Relaxed crystal structures

Eu3Ga2P4 (C2/c), relaxed in r2SCAN:
{"group": "C2/c", "cell": {"a": 12.909, "b": 10.056, "c": 6.528, "beta": 90.71}, "sites": [["Eu", "4e", 0, 0.1003, 0.25], ["Eu", "8f", 0.1213, 0.3732, 0.9693], ["Ga", "8f", 0.2033, 0.1214, 0.5879], ["P", "8f", 0.116, 0.3251, 0.4766], ["P", "8f", 0.1556, 0.0857, 0.9335]]}

Eu3Al2P4 (C2/c), relaxed in r2SCAN:
{"group": "C2/c", "cell": {"a": 12.919, "b": 10.022, "c": 6.544, "beta": 89.88}, "sites": [["Eu", "4e", 0, 0.0982, 0.25], ["Eu", "8f", 0.1205, 0.3708, 0.9643], ["Al", "8f", 0.2047, 0.1242, 0.5852], ["P", "8f", 0.1156, 0.325, 0.4753], ["P", "8f", 0.1584, 0.0826, 0.9302]]}

Sc3Zr2P4 (R-3m), relaxed in r2SCAN:
{"group": "R-3m", "cell": {"a": 3.699, "c": 44.537}, "sites": [["Sc", "3a", 0, 0, 0], ["Sc", "6c", 0, 0, 0.4023], ["Zr", "6c", 0, 0, 0.1957], ["P", "6c", 0, 0, 0.2986], ["P", "6c", 0, 0, 0.1042]]}

Eu2Y3P4 (R-3m), relaxed in r2SCAN:
{"group": "R-3m", "cell": {"a": 4.08, "c": 49.198}, "sites": [["Y", "3a", 0, 0, 0], ["Y", "6c", 0, 0, 0.3988], ["Eu", "6c", 0, 0, 0.2018], ["P", "6c", 0, 0, 0.3003], ["P", "6c", 0, 0, 0.0992]]}

Y5P4 (I4/m), relaxed in r2SCAN:
{"group": "I4/m", "cell": {"a": 8.909, "c": 5.632}, "sites": [["Y", "2b", 0, 0, 0.5], ["Y", "8h", 0.306, 0.1037, 0], ["P", "8h", 0.2018, 0.3999, 0]]}

Gd2Y3P4 (C2/m), relaxed in r2SCAN:
{"group": "I2/m", "cell": {"a": 8.959, "b": 5.664, "c": 8.931, "beta": 89.86}, "sites": [["Y", "2b", 0, 0.5, 0], ["Y", "4i", 0.3063, 0, 0.1038], ["Gd", "4i", 0.8969, 0, 0.3048], ["P", "4i", 0.2031, 0, 0.4001], ["P", "4i", 0.5991, 0, 0.2015]]}

Lu2Y3P4 (C2/m), relaxed in r2SCAN:
{"group": "I2/m", "cell": {"a": 8.776, "b": 5.555, "c": 8.848, "beta": 90.29}, "sites": [["Y", "2b", 0, 0.5, 0], ["Y", "4i", 0.3046, 0, 0.1034], ["Lu", "4i", 0.8949, 0, 0.3087], ["P", "4i", 0.1975, 0, 0.4009], ["P", "4i", 0.6033, 0, 0.2025]]}

Gd2Y3P4 (R-3m), relaxed in r2SCAN:
{"group": "R-3m", "cell": {"a": 4.004, "c": 48.858}, "sites": [["Y", "3a", 0, 0, 0], ["Y", "6c", 0, 0, 0.3994], ["Gd", "6c", 0, 0, 0.2008], ["P", "6c", 0, 0, 0.2997], ["P", "6c", 0, 0, 0.101]]}

Y5P4 (R-3m), no spin, relaxed in r2SCAN:
{"group": "R-3m", "cell": {"a": 4.005, "c": 48.028}, "sites": [["Y", "3a", 0, 0, 0], ["Y", "6c", 0, 0, 0.4001], ["Y", "6c", 0, 0, 0.1999], ["P", "6c", 0, 0, 0.2992], ["P", "6c", 0, 0, 0.1027]]}

Yb2Y3P4 (R-3m), relaxed in r2SCAN:
{"group": "R-3m", "cell": {"a": 4.03, "c": 48.236}, "sites": [["Y", "3a", 0, 0, 0], ["Y", "6c", 0, 0, 0.4004], ["Yb", "6c", 0, 0, 0.2011], ["P", "6c", 0, 0, 0.2994], ["P", "6c", 0, 0, 0.1022]]}

La2Y3P4 (R-3m), relaxed in r2SCAN:
{"group": "R-3m", "cell": {"a": 4.084, "c": 49.955}, "sites": [["Y", "3a", 0, 0, 0], ["Y", "6c", 0, 0, 0.3966], ["La", "6c", 0, 0, 0.2034], ["P", "6c", 0, 0, 0.301], ["P", "6c", 0, 0, 0.0972]]}

Gd2Y3P4 (C2/m), relaxed in r2SCAN:
{"group": "C2/m", "cell": {"a": 13.281, "b": 3.999, "c": 9.813, "beta": 119.58}, "sites": [["Y", "2c", 0, 0, 0.5], ["Y", "4i", 0.2025, 0, 0.3065], ["Gd", "4i", 0.3971, 0, 0.1056], ["P", "4i", 0.2022, 0, 0.8017], ["P", "4i", 0.4, 0, 0.6016]]}

Gd2Y3P4 (C2/m), relaxed in PBE:
{"group": "C2/m", "cell": {"a": 13.234, "b": 3.996, "c": 9.783, "beta": 119.34}, "sites": [["Y", "2c", 0, 0, 0.5], ["Y", "4i", 0.2035, 0, 0.3076], ["Gd", "4i", 0.3979, 0, 0.1049], ["P", "4i", 0.2017, 0, 0.8022], ["P", "4i", 0.4001, 0, 0.6021]]}
